Relaxed structures from a DFT study of TiN (Fm-3m); under a constant hydrostatic pressure of 4 GPa, in tension along [111]

They can include metastable forms, forms that only their symmetry keeps from distorting, and reference structures, such as a clean host or a free molecule. Many lattices were held, and may come from another functional.

The crystal (TiN), relaxed in r2SCAN with its tensile strain held at 1% and its other strains free, under a hydrostatic pressure of 4 GPa:
{"group": "R-3m", "cell": {"a": 2.972, "c": 7.37}, "sites": [["N", "3b", 0, 0, 0.5], ["Ti", "3a", 0, 0, 0]]}

The crystal (TiN), relaxed in r2SCAN with its tensile strain held at 2.5% and its other strains free, under a hydrostatic pressure of 4 GPa:
{"group": "R-3m", "cell": {"a": 2.961, "c": 7.479}, "sites": [["N", "3b", 0, 0, 0.5], ["Ti", "3a", 0, 0, 0]]}

The crystal (TiN), relaxed in r2SCAN with its tensile strain held at 5% and its other strains free, under a hydrostatic pressure of 4 GPa:
{"group": "R-3m", "cell": {"a": 2.945, "c": 7.662}, "sites": [["N", "3b", 0, 0, 0.5], ["Ti", "3a", 0, 0, 0]]}

The crystal (TiN), relaxed in r2SCAN with its tensile strain held at 7.5% and its other strains free, under a hydrostatic pressure of 4 GPa:
{"group": "R-3m", "cell": {"a": 2.93, "c": 7.844}, "sites": [["N", "3b", 0, 0, 0.5], ["Ti", "3a", 0, 0, 0]]}

The crystal (TiN), relaxed in r2SCAN with its tensile strain held at 10% and its other strains free, under a hydrostatic pressure of 4 GPa:
{"group": "R-3m", "cell": {"a": 2.917, "c": 8.027}, "sites": [["N", "3b", 0, 0, 0.5], ["Ti", "3a", 0, 0, 0]]}

The crystal (TiN), relaxed in r2SCAN with its tensile strain held at 12.5% and its other strains free, under a hydrostatic pressure of 4 GPa:
{"group": "R-3m", "cell": {"a": 2.905, "c": 8.209}, "sites": [["N", "3b", 0, 0, 0.5], ["Ti", "3a", 0, 0, 0]]}

The crystal (TiN), relaxed in r2SCAN with its tensile strain held at 15% and its other strains free, under a hydrostatic pressure of 4 GPa:
{"group": "R-3m", "cell": {"a": 2.895, "c": 8.391}, "sites": [["N", "3b", 0, 0, 0.5], ["Ti", "3a", 0, 0, 0]]}

The crystal (TiN), relaxed in r2SCAN with its tensile strain held at 17.5% and its other strains free, under a hydrostatic pressure of 4 GPa:
{"group": "R-3m", "cell": {"a": 2.886, "c": 8.574}, "sites": [["N", "3b", 0, 0, 0.5], ["Ti", "3a", 0, 0, 0]]}

The crystal (TiN), relaxed in r2SCAN with its tensile strain held at 20% and its other strains free, under a hydrostatic pressure of 4 GPa:
{"group": "R-3m", "cell": {"a": 2.879, "c": 8.756}, "sites": [["N", "3b", 0, 0, 0.5], ["Ti", "3a", 0, 0, 0]]}

The crystal (TiN), relaxed in r2SCAN with its tensile strain held at 22.5% and its other strains free, under a hydrostatic pressure of 4 GPa:
{"group": "R-3m", "cell": {"a": 2.872, "c": 8.939}, "sites": [["N", "3b", 0, 0, 0.5], ["Ti", "3a", 0, 0, 0]]}

The crystal (TiN), relaxed in r2SCAN with its tensile strain held at 25% and its other strains free, under a hydrostatic pressure of 4 GPa:
{"group": "R-3m", "cell": {"a": 2.867, "c": 9.121}, "sites": [["N", "3b", 0, 0, 0.5], ["Ti", "3a", 0, 0, 0]]}

The crystal (TiN), relaxed in r2SCAN with its tensile strain held at 27.5% and its other strains free, under a hydrostatic pressure of 4 GPa:
{"group": "R-3m", "cell": {"a": 2.862, "c": 9.304}, "sites": [["N", "3b", 0, 0, 0.5], ["Ti", "3a", 0, 0, 0]]}

The crystal (TiN), relaxed in r2SCAN with its tensile strain held at 30% and its other strains free, under a hydrostatic pressure of 4 GPa:
{"group": "R-3m", "cell": {"a": 2.859, "c": 9.486}, "sites": [["N", "3b", 0, 0, 0.5], ["Ti", "3a", 0, 0, 0]]}

The crystal (TiN), relaxed in r2SCAN with its tensile strain held at 32.5% and its other strains free, under a hydrostatic pressure of 4 GPa:
{"group": "R-3m", "cell": {"a": 2.857, "c": 9.668}, "sites": [["N", "3b", 0, 0, 0.5], ["Ti", "3a", 0, 0, 0]]}

The crystal (TiN), relaxed in r2SCAN with its tensile strain held at 35% and its other strains free, under a hydrostatic pressure of 4 GPa:
{"group": "R-3m", "cell": {"a": 2.855, "c": 9.851}, "sites": [["N", "3b", 0, 0, 0.5], ["Ti", "3a", 0, 0, 0]]}

The crystal (TiN), relaxed in r2SCAN with its tensile strain held at 37.5% and its other strains free, under a hydrostatic pressure of 4 GPa:
{"group": "R-3m", "cell": {"a": 2.852, "c": 10.033}, "sites": [["N", "3b", 0, 0, 0.5], ["Ti", "3a", 0, 0, 0]]}

The crystal (TiN), relaxed in r2SCAN with its tensile strain held at 40% and its other strains free, under a hydrostatic pressure of 4 GPa:
{"group": "R-3m", "cell": {"a": 2.848, "c": 10.216}, "sites": [["N", "3b", 0, 0, 0.5], ["Ti", "3a", 0, 0, 0]]}

The crystal (TiN), relaxed in r2SCAN with its tensile strain held at 45% and its other strains free, under a hydrostatic pressure of 4 GPa:
{"group": "R-3m", "cell": {"a": 2.837, "c": 10.58}, "sites": [["N", "3b", 0, 0, 0.5], ["Ti", "3a", 0, 0, 0]]}

The crystal (TiN), relaxed in r2SCAN with its tensile strain held at 47.5% and its other strains free, under a hydrostatic pressure of 4 GPa:
{"group": "R-3m", "cell": {"a": 2.822, "c": 10.763}, "sites": [["N", "3b", 0, 0, 0.5], ["Ti", "3a", 0, 0, 0]]}

The crystal (TiN), relaxed in r2SCAN with its tensile strain held at 42.5% and its other strains free, under a hydrostatic pressure of 4 GPa:
{"group": "R-3m", "cell": {"a": 2.843, "c": 10.398}, "sites": [["N", "3b", 0, 0, 0.5], ["Ti", "3a", 0, 0, 0]]}

The crystal (TiN), relaxed in PBEsol with its tensile strain held at 1% and its other strains free, under a hydrostatic pressure of 4 GPa:
{"group": "R-3m", "cell": {"a": 2.952, "c": 7.322}, "sites": [["N", "3b", 0, 0, 0.5], ["Ti", "3a", 0, 0, 0]]}

The crystal (TiN), relaxed in PBEsol with its tensile strain held at 2.5% and its other strains free, under a hydrostatic pressure of 4 GPa:
{"group": "R-3m", "cell": {"a": 2.941, "c": 7.431}, "sites": [["N", "3b", 0, 0, 0.5], ["Ti", "3a", 0, 0, 0]]}

The crystal (TiN), relaxed in PBEsol with its tensile strain held at 5% and its other strains free, under a hydrostatic pressure of 4 GPa:
{"group": "R-3m", "cell": {"a": 2.924, "c": 7.612}, "sites": [["N", "3b", 0, 0, 0.5], ["Ti", "3a", 0, 0, 0]]}

The crystal (TiN), relaxed in PBEsol with its tensile strain held at 7.5% and its other strains free, under a hydrostatic pressure of 4 GPa:
{"group": "R-3m", "cell": {"a": 2.908, "c": 7.794}, "sites": [["N", "3b", 0, 0, 0.5], ["Ti", "3a", 0, 0, 0]]}

The crystal (TiN), relaxed in PBEsol with its tensile strain held at 10% and its other strains free, under a hydrostatic pressure of 4 GPa:
{"group": "R-3m", "cell": {"a": 2.894, "c": 7.975}, "sites": [["N", "3b", 0, 0, 0.5], ["Ti", "3a", 0, 0, 0]]}

The crystal (TiN), relaxed in PBEsol with its tensile strain held at 12.5% and its other strains free, under a hydrostatic pressure of 4 GPa:
{"group": "R-3m", "cell": {"a": 2.882, "c": 8.156}, "sites": [["N", "3b", 0, 0, 0.5], ["Ti", "3a", 0, 0, 0]]}

The crystal (TiN), relaxed in PBEsol with its tensile strain held at 15% and its other strains free, under a hydrostatic pressure of 4 GPa:
{"group": "R-3m", "cell": {"a": 2.87, "c": 8.337}, "sites": [["N", "3b", 0, 0, 0.5], ["Ti", "3a", 0, 0, 0]]}

The crystal (TiN), relaxed in PBEsol with its tensile strain held at 17.5% and its other strains free, under a hydrostatic pressure of 4 GPa:
{"group": "R-3m", "cell": {"a": 2.861, "c": 8.519}, "sites": [["N", "3b", 0, 0, 0.5], ["Ti", "3a", 0, 0, 0]]}

The crystal (TiN), relaxed in PBEsol with its tensile strain held at 20% and its other strains free, under a hydrostatic pressure of 4 GPa:
{"group": "R-3m", "cell": {"a": 2.852, "c": 8.7}, "sites": [["N", "3b", 0, 0, 0.5], ["Ti", "3a", 0, 0, 0]]}

The crystal (TiN), relaxed in PBEsol with its tensile strain held at 22.5% and its other strains free, under a hydrostatic pressure of 4 GPa:
{"group": "R-3m", "cell": {"a": 2.845, "c": 8.881}, "sites": [["N", "3b", 0, 0, 0.5], ["Ti", "3a", 0, 0, 0]]}

The crystal (TiN), relaxed in PBEsol with its tensile strain held at 25% and its other strains free, under a hydrostatic pressure of 4 GPa:
{"group": "R-3m", "cell": {"a": 2.838, "c": 9.062}, "sites": [["N", "3b", 0, 0, 0.5], ["Ti", "3a", 0, 0, 0]]}

The crystal (TiN), relaxed in PBEsol with its tensile strain held at 27.5% and its other strains free, under a hydrostatic pressure of 4 GPa:
{"group": "R-3m", "cell": {"a": 2.833, "c": 9.244}, "sites": [["N", "3b", 0, 0, 0.5], ["Ti", "3a", 0, 0, 0]]}

The crystal (TiN), relaxed in PBEsol with its tensile strain held at 30% and its other strains free, under a hydrostatic pressure of 4 GPa:
{"group": "R-3m", "cell": {"a": 2.828, "c": 9.425}, "sites": [["N", "3b", 0, 0, 0.5], ["Ti", "3a", 0, 0, 0]]}

The crystal (TiN), relaxed in PBEsol with its tensile strain held at 32.5% and its other strains free, under a hydrostatic pressure of 4 GPa:
{"group": "R-3m", "cell": {"a": 2.825, "c": 9.606}, "sites": [["N", "3b", 0, 0, 0.5], ["Ti", "3a", 0, 0, 0]]}

The crystal (TiN), relaxed in PBEsol with its tensile strain held at 35% and its other strains free, under a hydrostatic pressure of 4 GPa:
{"group": "R-3m", "cell": {"a": 2.82, "c": 9.787}, "sites": [["N", "3b", 0, 0, 0.5], ["Ti", "3a", 0, 0, 0]]}

The crystal (TiN), relaxed in PBEsol with its tensile strain held at 37.5% and its other strains free, under a hydrostatic pressure of 4 GPa:
{"group": "R-3m", "cell": {"a": 2.816, "c": 9.969}, "sites": [["N", "3b", 0, 0, 0.5], ["Ti", "3a", 0, 0, 0]]}

The crystal (TiN), relaxed in PBEsol with its tensile strain held at 40% and its other strains free, under a hydrostatic pressure of 4 GPa:
{"group": "R-3m", "cell": {"a": 2.812, "c": 10.15}, "sites": [["N", "3b", 0, 0, 0.5], ["Ti", "3a", 0, 0, 0]]}

The crystal (TiN), relaxed in PBEsol with its tensile strain held at 45% and its other strains free, under a hydrostatic pressure of 4 GPa:
{"group": "R-3m", "cell": {"a": 2.792, "c": 10.512}, "sites": [["N", "3b", 0, 0, 0.5], ["Ti", "3a", 0, 0, 0]]}

The crystal (TiN), relaxed in PBEsol with its tensile strain held at 47.5% and its other strains free, under a hydrostatic pressure of 4 GPa:
{"group": "R-3m", "cell": {"a": 2.772, "c": 10.694}, "sites": [["N", "3b", 0, 0, 0.5], ["Ti", "3a", 0, 0, 0]]}

The crystal (TiN), relaxed in PBEsol with its tensile strain held at 42.5% and its other strains free, under a hydrostatic pressure of 4 GPa:
{"group": "R-3m", "cell": {"a": 2.802, "c": 10.331}, "sites": [["N", "3b", 0, 0, 0.5], ["Ti", "3a", 0, 0, 0]]}

The crystal (TiN), relaxed in RPBE with its tensile strain held at 1% and its other strains free, under a hydrostatic pressure of 4 GPa:
{"group": "R-3m", "cell": {"a": 2.999, "c": 7.437}, "sites": [["N", "3b", 0, 0, 0.5], ["Ti", "3a", 0, 0, 0]]}

The crystal (TiN), relaxed in RPBE with its tensile strain held at 2.5% and its other strains free, under a hydrostatic pressure of 4 GPa:
{"group": "R-3m", "cell": {"a": 2.988, "c": 7.548}, "sites": [["N", "3b", 0, 0, 0.5], ["Ti", "3a", 0, 0, 0]]}

The crystal (TiN), relaxed in RPBE with its tensile strain held at 5% and its other strains free, under a hydrostatic pressure of 4 GPa:
{"group": "R-3m", "cell": {"a": 2.972, "c": 7.732}, "sites": [["N", "3b", 0, 0, 0.5], ["Ti", "3a", 0, 0, 0]]}

The crystal (TiN), relaxed in RPBE with its tensile strain held at 7.5% and its other strains free, under a hydrostatic pressure of 4 GPa:
{"group": "R-3m", "cell": {"a": 2.957, "c": 7.916}, "sites": [["N", "3b", 0, 0, 0.5], ["Ti", "3a", 0, 0, 0]]}

The crystal (TiN), relaxed in RPBE with its tensile strain held at 10% and its other strains free, under a hydrostatic pressure of 4 GPa:
{"group": "R-3m", "cell": {"a": 2.944, "c": 8.1}, "sites": [["N", "3b", 0, 0, 0.5], ["Ti", "3a", 0, 0, 0]]}

The crystal (TiN), relaxed in RPBE with its tensile strain held at 12.5% and its other strains free, under a hydrostatic pressure of 4 GPa:
{"group": "R-3m", "cell": {"a": 2.932, "c": 8.284}, "sites": [["N", "3b", 0, 0, 0.5], ["Ti", "3a", 0, 0, 0]]}

The crystal (TiN), relaxed in RPBE with its tensile strain held at 15% and its other strains free, under a hydrostatic pressure of 4 GPa:
{"group": "R-3m", "cell": {"a": 2.922, "c": 8.468}, "sites": [["N", "3b", 0, 0, 0.5], ["Ti", "3a", 0, 0, 0]]}

The crystal (TiN), relaxed in RPBE with its tensile strain held at 17.5% and its other strains free, under a hydrostatic pressure of 4 GPa:
{"group": "R-3m", "cell": {"a": 2.913, "c": 8.652}, "sites": [["N", "3b", 0, 0, 0.5], ["Ti", "3a", 0, 0, 0]]}

The crystal (TiN), relaxed in RPBE with its tensile strain held at 20% and its other strains free, under a hydrostatic pressure of 4 GPa:
{"group": "R-3m", "cell": {"a": 2.906, "c": 8.837}, "sites": [["N", "3b", 0, 0, 0.5], ["Ti", "3a", 0, 0, 0]]}

The crystal (TiN), relaxed in RPBE with its tensile strain held at 22.5% and its other strains free, under a hydrostatic pressure of 4 GPa:
{"group": "R-3m", "cell": {"a": 2.9, "c": 9.021}, "sites": [["N", "3b", 0, 0, 0.5], ["Ti", "3a", 0, 0, 0]]}

The crystal (TiN), relaxed in RPBE with its tensile strain held at 25% and its other strains free, under a hydrostatic pressure of 4 GPa:
{"group": "R-3m", "cell": {"a": 2.895, "c": 9.205}, "sites": [["N", "3b", 0, 0, 0.5], ["Ti", "3a", 0, 0, 0]]}

The crystal (TiN), relaxed in RPBE with its tensile strain held at 27.5% and its other strains free, under a hydrostatic pressure of 4 GPa:
{"group": "R-3m", "cell": {"a": 2.891, "c": 9.389}, "sites": [["N", "3b", 0, 0, 0.5], ["Ti", "3a", 0, 0, 0]]}

The crystal (TiN), relaxed in RPBE with its tensile strain held at 30% and its other strains free, under a hydrostatic pressure of 4 GPa:
{"group": "R-3m", "cell": {"a": 2.888, "c": 9.573}, "sites": [["N", "3b", 0, 0, 0.5], ["Ti", "3a", 0, 0, 0]]}

The crystal (TiN), relaxed in RPBE with its tensile strain held at 32.5% and its other strains free, under a hydrostatic pressure of 4 GPa:
{"group": "R-3m", "cell": {"a": 2.886, "c": 9.757}, "sites": [["N", "3b", 0, 0, 0.5], ["Ti", "3a", 0, 0, 0]]}

The crystal (TiN), relaxed in RPBE with its tensile strain held at 35% and its other strains free, under a hydrostatic pressure of 4 GPa:
{"group": "R-3m", "cell": {"a": 2.884, "c": 9.941}, "sites": [["N", "3b", 0, 0, 0.5], ["Ti", "3a", 0, 0, 0]]}

The crystal (TiN), relaxed in RPBE with its tensile strain held at 37.5% and its other strains free, under a hydrostatic pressure of 4 GPa:
{"group": "R-3m", "cell": {"a": 2.881, "c": 10.125}, "sites": [["N", "3b", 0, 0, 0.5], ["Ti", "3a", 0, 0, 0]]}

The crystal (TiN), relaxed in RPBE with its tensile strain held at 40% and its other strains free, under a hydrostatic pressure of 4 GPa:
{"group": "R-3m", "cell": {"a": 2.879, "c": 10.309}, "sites": [["N", "3b", 0, 0, 0.5], ["Ti", "3a", 0, 0, 0]]}

The crystal (TiN), relaxed in RPBE with its tensile strain held at 45% and its other strains free, under a hydrostatic pressure of 4 GPa:
{"group": "R-3m", "cell": {"a": 2.867, "c": 10.677}, "sites": [["N", "3b", 0, 0, 0.5], ["Ti", "3a", 0, 0, 0]]}

The crystal (TiN), relaxed in RPBE with its tensile strain held at 47.5% and its other strains free, under a hydrostatic pressure of 4 GPa:
{"group": "R-3m", "cell": {"a": 2.852, "c": 10.862}, "sites": [["N", "3b", 0, 0, 0.5], ["Ti", "3a", 0, 0, 0]]}

The crystal (TiN), relaxed in RPBE with its tensile strain held at 42.5% and its other strains free, under a hydrostatic pressure of 4 GPa:
{"group": "R-3m", "cell": {"a": 2.873, "c": 10.493}, "sites": [["N", "3b", 0, 0, 0.5], ["Ti", "3a", 0, 0, 0]]}
